Relaxed surfaces of ORu2Cl4Br2 (C2/m)

Miller indices refer to the conventional cell with roughly a = 12.1 Å, b = 3.6 Å, c = 9.2 Å, beta = 92.5°. A slab's termination, or an adsorbate's site, needn't be the most stable one. Unless it was free, the lattice is the bulk crystal's, which may come from another functional.

A (100) slab (6 Br, 12 Cl, 3 O and 6 Ru atoms), relaxed in r2SCAN+rVV10:
27
Lattice="3.6315 0 0 0 9.149 0 0 0 30.6551" pbc="T T F"
Cl 1.816 0.984 7.173
Cl 0 3.635 7.605
Br 1.816 6.685 8.542
Ru 0 1.632 8.643
O 0 9.144 9.358
Ru 0 7.498 10.064
Br 1.816 2.448 10.162
Cl 0 5.487 11.085
Cl 1.816 8.127 11.532
Cl 0 1.308 13.163
Cl 1.816 3.94 13.642
Br 0 6.973 14.482
Ru 1.816 1.92 14.644
O 1.816 0.266 15.328
Ru 1.816 7.761 16.012
Br 0 2.707 16.174
Cl 1.816 5.741 17.013
Cl 0 8.373 17.492
Cl 1.816 1.554 19.123
Cl 0 4.194 19.57
Br 1.816 7.232 20.493
Ru 0 2.183 20.591
O 0 0.537 21.297
Ru 0 8.048 22.012
Br 1.816 2.996 22.113
Cl 0 6.045 23.05
Cl 1.816 8.697 23.482

A (401) slab (8 Br, 16 Cl, 4 O and 8 Ru atoms), relaxed in r2SCAN+rVV10:
36
Lattice="3.6315 0 0 -1.8157 19.4962 0 0 0 28.2618" pbc="T T F"
Cl 0.001 2.606 6.972
Cl 0 19.446 7.419
Ru 0 1.047 8.588
Br 1.816 2.316 9.766
O 1.816 19.247 9.819
Br 0 16.668 9.888
Cl 1.816 13.446 10.047
Cl 0 10.81 10.572
Ru 1.816 17.946 11.05
Ru 1.816 11.937 11.72
Cl 0 19.034 12.222
Cl 1.816 5.006 12.367
Cl 1.816 16.391 12.683
Cl 0 2.373 12.904
Br 0 13.237 12.852
O 1.816 10.657 12.967
Br 0 8.071 13.077
Ru 1.816 3.487 14.051
Ru 1.816 9.371 14.211
Br 0 4.787 15.185
O 1.816 2.201 15.295
Cl 0 10.485 15.358
Br 1.816 19.118 15.41
Cl 0 15.963 15.579
Cl 1.816 7.852 15.894
Cl 1.816 13.32 16.04
Ru 1.816 0.921 16.542
Ru 0 14.409 17.212
Cl 0 2.048 17.69
Cl 0 18.908 18.215
O 0 13.107 18.443
Br 1.816 15.686 18.374
Br 1.815 10.542 18.495
Ru 0 11.811 19.674
Cl 1.815 12.908 20.843
Cl -0.001 10.252 21.29

A (201) slab (6 Br, 12 Cl, 3 O and 6 Ru atoms), relaxed in r2SCAN+rVV10:
27
Lattice="3.6315 0 0 -1.8157 11.1412 0 0 0 30.9813" pbc="T T F"
Cl 0 2.104 7.229
Cl 0 10.745 8.232
Ru 0 0.927 9.14
Br 1.816 2.417 10.023
O 1.816 11.064 10.619
Br 0 8.56 11.243
Cl 1.816 5.513 12.034
Ru 1.816 10.057 12.1
Cl 1.816 0.228 13.011
Cl 0 3.069 13.123
Ru 1.816 4.405 14.005
Cl 1.816 8.9 14.035
Br 0 5.913 14.83
O 1.816 3.41 15.491
Br 0 0.906 16.151
Cl 0 9.061 16.946
Ru 1.816 2.415 16.976
Cl 0 3.75 17.858
Cl 1.816 6.591 17.97
Cl 1.816 1.307 18.948
Ru 0 7.903 18.881
Br 1.816 9.4 19.738
O 0 6.897 20.363
Br 1.816 4.403 20.958
Ru 0 5.893 21.841
Cl 1.816 7.216 22.749
Cl 0 4.715 23.753

A (101) slab (8 Br, 16 Cl, 4 O and 8 Ru atoms), relaxed in r2SCAN+rVV10:
36
Lattice="3.6315 0 0 0 15.3512 0 0 0 32.8989" pbc="T T F"
Cl 0 1.002 7.245
Cl 1.816 14.292 8.978
Ru 0 0.481 9.427
Br 1.816 2.172 9.801
Cl 1.816 5.796 10.783
O 0 15.337 11.145
Cl 0 3.761 12.53
Br 1.816 13.151 12.516
Ru 0 14.84 12.866
Ru 1.816 5.294 12.979
Cl 1.816 1.019 13.321
Br 0 6.983 13.34
Cl 0 10.545 14.271
O 1.816 4.783 14.694
Cl 0 14.342 15.066
Cl 1.816 8.548 16.05
Br 0 2.6 16.083
Ru 1.816 4.287 16.413
Ru 0 10.086 16.486
Cl 0 5.825 16.849
Br 1.816 11.773 16.815
Cl 1.816 0.031 17.833
O 0 9.59 18.205
Cl 1.816 3.827 18.628
Br 1.816 7.389 19.559
Cl 0 13.353 19.578
Ru 0 9.079 19.92
Ru 1.816 14.884 20.033
Br 0 1.221 20.383
Cl 1.816 10.612 20.369
O 1.816 14.387 21.754
Cl 0 8.577 22.116
Br 0 12.2 23.098
Ru 1.816 13.891 23.472
Cl 0 0.08 23.921
Cl 1.816 13.371 25.654

A (40-1) slab (8 Br, 16 Cl, 4 O and 8 Ru atoms), relaxed in r2SCAN+rVV10:
36
Lattice="3.6315 0 0 1.8157 18.9905 0 0 0 26.4803" pbc="T T F"
Cl 1.816 1.664 7.158
Br 3.631 16.985 7.317
Cl 3.631 4.028 8.432
Ru 3.631 1.796 8.759
O 3.631 0.015 8.914
Ru 1.816 17.217 9.037
Cl 1.816 14.983 9.296
Cl 1.816 10.331 10.055
Br 1.816 6.622 10.263
Br 1.816 2.074 10.46
Cl 3.631 17.313 10.627
Cl 3.631 12.696 11.33
Ru 3.631 10.47 11.657
O 3.631 8.688 11.814
Ru 3.631 6.904 11.965
Cl 3.631 4.672 12.289
Cl 3.631 0.04 12.922
Br 1.816 15.311 13.122
Br 1.816 10.75 13.359
Cl 1.816 7.031 13.559
Cl 1.816 2.399 14.191
Ru 1.816 0.167 14.515
O 3.631 17.373 14.666
Ru 3.631 15.592 14.824
Cl 3.631 13.366 15.151
Cl 3.631 8.748 15.853
Br 3.631 4.997 16.02
Br 3.631 0.449 16.217
Cl 1.816 15.731 16.426
Cl 1.816 11.079 17.184
Ru 1.816 8.845 17.444
O 1.816 7.056 17.566
Ru 1.816 5.276 17.721
Cl 1.816 3.043 18.049
Br 3.631 9.077 19.164
Cl 3.631 5.407 19.323

A (001) slab (4 Br, 8 Cl, 2 O and 4 Ru atoms), relaxed in r2SCAN+rVV10:
18
Lattice="3.6315 0 0 -1.8157 5.9629 0 0 0 31.0498" pbc="T T F"
Cl 1.816 4.484 7.199
Br 1.816 0.993 8.561
Ru 1.816 5.379 9.266
Cl 0 3.876 9.813
O 0 0.019 10.951
Cl 1.816 2.128 12.097
Ru 0 0.62 12.637
Br 0 5.017 13.351
Cl 0 1.523 14.704
Cl 1.816 4.032 16.346
Br 1.816 0.538 17.698
Ru 1.816 4.935 18.413
Cl 0 3.427 18.953
O 1.816 5.535 20.099
Cl 1.816 1.679 21.237
Ru 0 0.176 21.784
Br 0 4.562 22.489
Cl 0 1.071 23.851

A (30-1) slab (12 Br, 24 Cl, 6 O and 12 Ru atoms), relaxed in r2SCAN+rVV10:
54
Lattice="3.6315 0 0 0 29.4341 0 0 0 27.208" pbc="T T F"
Br 1.816 6.484 7.217
Cl 1.816 10.148 7.383
Cl 0 12.39 8.861
Cl 0 4.31 9.004
Ru 0 6.558 8.951
O 0 8.351 8.988
Ru 0 10.138 8.99
Br 0 25.487 9.04
Cl 0 29.164 9.297
Cl 1.816 6.511 10.543
Br 1.816 10.263 10.708
Cl 1.816 23.273 10.781
Ru 1.816 25.523 10.775
O 1.816 27.314 10.85
Cl 1.816 1.916 10.852
Br 1.816 14.799 10.901
Ru 1.816 29.102 10.904
Cl 1.816 18.517 11.02
Cl 0 25.443 12.366
Cl 0 20.754 12.512
Ru 0 14.929 12.621
O 0 16.72 12.625
Ru 0 18.507 12.628
Br 0 29.175 12.626
Cl 0 12.677 12.747
Br 0 4.302 12.86
Cl 0 8.015 12.988
Cl 1.816 14.915 14.22
Br 1.816 18.628 14.348
Cl 1.816 10.253 14.461
Ru 1.816 4.423 14.58
O 1.816 6.21 14.583
Ru 1.816 8.001 14.587
Br 1.816 23.189 14.582
Cl 1.816 2.176 14.696
Cl 1.816 26.921 14.842
Cl 0 4.413 16.188
Br 0 8.131 16.307
Ru 0 23.262 16.304
Cl 0 21.014 16.356
O 0 25.05 16.358
Ru 0 26.841 16.433
Cl 0 29.091 16.427
Br 0 12.667 16.5
Cl 0 16.419 16.665
Cl 1.816 23.2 17.911
Ru 1.816 12.792 18.218
O 1.816 14.579 18.22
Cl 1.816 18.62 18.204
Br 1.816 26.877 18.168
Cl 1.816 10.54 18.347
Ru 1.816 16.371 18.257
Cl 0 12.781 19.825
Br 0 16.446 19.991

A (20-1) slab (6 Br, 12 Cl, 3 O and 6 Ru atoms), relaxed in r2SCAN+rVV10:
27
Lattice="3.6315 0 0 1.8157 10.6956 0 0 0 28.7425" pbc="T T F"
Br 1.816 6.096 7.188
Cl 1.816 9.684 8.035
Cl 3.631 3.629 8.55
Ru 3.631 5.852 8.905
O 3.631 7.607 9.268
Ru 3.631 9.362 9.611
Cl 1.816 0.895 9.924
Cl 1.816 5.516 10.463
Br 1.816 9.154 11.322
Br 3.631 2.943 12.309
Cl 3.631 6.566 13.151
Cl 1.816 0.511 13.732
Ru 1.816 2.747 14.018
O 1.816 4.502 14.371
Ru 1.816 6.256 14.724
Cl 1.816 8.492 15.011
Cl 3.631 2.437 15.592
Br 3.631 6.06 16.434
Br 3.631 10.545 17.421
Cl 1.816 3.487 18.279
Cl 1.816 8.108 18.819
Ru 1.816 10.336 19.132
O 3.631 1.396 19.475
Ru 3.631 3.151 19.837
Cl 3.631 5.374 20.193
Cl 3.631 10.015 20.707
Br 1.816 2.907 21.555

A (10-1) slab (6 Br, 12 Cl, 3 O and 6 Ru atoms), relaxed in r2SCAN+rVV10:
27
Lattice="3.6315 0 0 0 14.7037 0 0 0 26.7872" pbc="T T F"
Br 1.816 4.678 7.231
Cl 0 1.893 7.704
Ru 0 3.88 8.771
Cl 1.816 7.784 9.246
O 0 5.413 9.696
Cl 1.816 3.051 10.13
Ru 0 6.945 10.617
Br 0 0.023 10.912
Cl 1.816 11.942 11.294
Cl 0 8.931 11.672
Br 1.816 6.164 12.154
Ru 1.816 13.888 12.424
Cl 0 3.078 13.027
O 1.816 0.691 13.394
Cl 0 13.007 13.76
Ru 1.816 2.197 14.363
Br 1.816 9.922 14.633
Cl 0 7.154 15.115
Cl 1.816 4.143 15.493
Br 0 1.359 15.875
Ru 0 9.14 16.17
Cl 1.816 13.035 16.657
O 0 10.672 17.092
Cl 1.816 8.301 17.541
Ru 0 12.206 18.016
Cl 0 14.192 19.084
Br 1.816 11.408 19.557
